Relaxed surfaces of Zn2V3Ga2Al5 (P4/mmm)

Miller indices refer to the conventional cell with roughly a = 3.7 Å, c = 12.3 Å. A slab's termination, or an adsorbate's site, needn't be the most stable one. Unless it was free, the lattice is the bulk crystal's, which may come from another functional.

A (001) slab (5 Al, 2 Ga, 3 V and 2 Zn atoms), relaxed in RPBE with the first 4 atoms held:
12
Lattice="3.788 0 0 0 3.788 0 0 0 25.0384" pbc="T T F"
Al 1.894 0 11.428
Al 0 1.894 11.428
Al 0 0 13.521
V 1.894 1.894 13.521
Zn 1.894 0 7.133
Zn 0 1.894 7.133
Ga 1.894 1.894 9.205
V 0 0 9.366
Al 1.894 0 15.656
Al 0 1.894 15.656
V 0 0 17.64
Ga 1.894 1.894 18.001

A (001) slab with H added as an adsorbate (10 Al, 4 Ga, 1 H, 6 V and 4 Zn atoms), relaxed in RPBE with the first 16 atoms held:
25
Lattice="3.788 3.788 0 -3.788 3.788 0 0 0 25.0384" pbc="T T F"
Zn 0 1.894 5.883
Zn -1.894 3.788 5.883
Zn 1.894 3.788 5.883
Zn 0 5.682 5.883
Ga -1.894 1.894 7.955
Ga 1.894 1.894 7.955
V 0 0 8.116
V 0 3.788 8.116
Al 0 1.894 10.178
Al -1.894 3.788 10.178
Al 1.894 3.788 10.178
Al 0 5.682 10.178
Al 0 0 12.271
V -1.894 1.894 12.271
V 1.894 1.894 12.271
Al 0 3.788 12.271
Al 0 1.894 14.369
Al -1.894 3.788 14.411
Al 1.894 3.788 14.411
Al 0 5.682 14.365
V 0 3.89 16.414
V 0 7.474 16.414
Ga -1.742 1.894 16.727
Ga 1.742 1.894 16.727
H 0 5.682 17.219

A (001) slab with H added as an adsorbate (10 Al, 4 Ga, 1 H, 6 V and 4 Zn atoms), relaxed in RPBE with the first 16 atoms held:
25
Lattice="3.788 3.788 0 -3.788 3.788 0 0 0 25.0384" pbc="T T F"
Ga -1.894 1.894 5.788
Ga 1.894 1.894 5.788
V 0 0 6.149
V 0 3.788 6.149
Al 0 1.894 8.133
Al -1.894 3.788 8.133
Al 1.894 3.788 8.133
Al 0 5.682 8.133
Al 0 0 10.267
V -1.894 1.894 10.267
V 1.894 1.894 10.267
Al 0 3.788 10.267
Al 0 1.894 12.361
Al -1.894 3.788 12.361
Al 1.894 3.788 12.361
Al 0 5.682 12.361
V 3.774 3.774 14.433
Ga -1.872 1.916 14.457
V 0.004 3.792 14.467
Ga 1.877 1.877 14.566
Zn 1.947 3.906 16.522
Zn 0.118 5.735 16.522
Zn 0.003 1.938 16.678
Zn -1.85 3.791 16.678
H 1.509 1.509 17.587

A (001) slab with H added as an adsorbate (10 Al, 4 Ga, 1 H, 6 V and 4 Zn atoms), relaxed in RPBE with the first 16 atoms held:
25
Lattice="3.788 3.788 0 -3.788 3.788 0 0 0 25.0384" pbc="T T F"
Zn 0 1.894 5.883
Zn -1.894 3.788 5.883
Zn 1.894 3.788 5.883
Zn 0 5.682 5.883
Ga -1.894 1.894 7.955
Ga 1.894 1.894 7.955
V 0 0 8.116
V 0 3.788 8.116
Al 0 1.894 10.178
Al -1.894 3.788 10.178
Al 1.894 3.788 10.178
Al 0 5.682 10.178
Al 0 0 12.271
V -1.894 1.894 12.271
V 1.894 1.894 12.271
Al 0 3.788 12.271
Al -0.001 1.893 14.404
Al -1.906 3.781 14.374
Al 1.895 3.789 14.404
Al 0.007 5.694 14.374
V -3.774 3.774 16.356
V -0.029 3.817 16.433
Ga -1.923 1.923 16.743
Ga 1.869 1.919 16.767
H 0.761 3.027 17.784
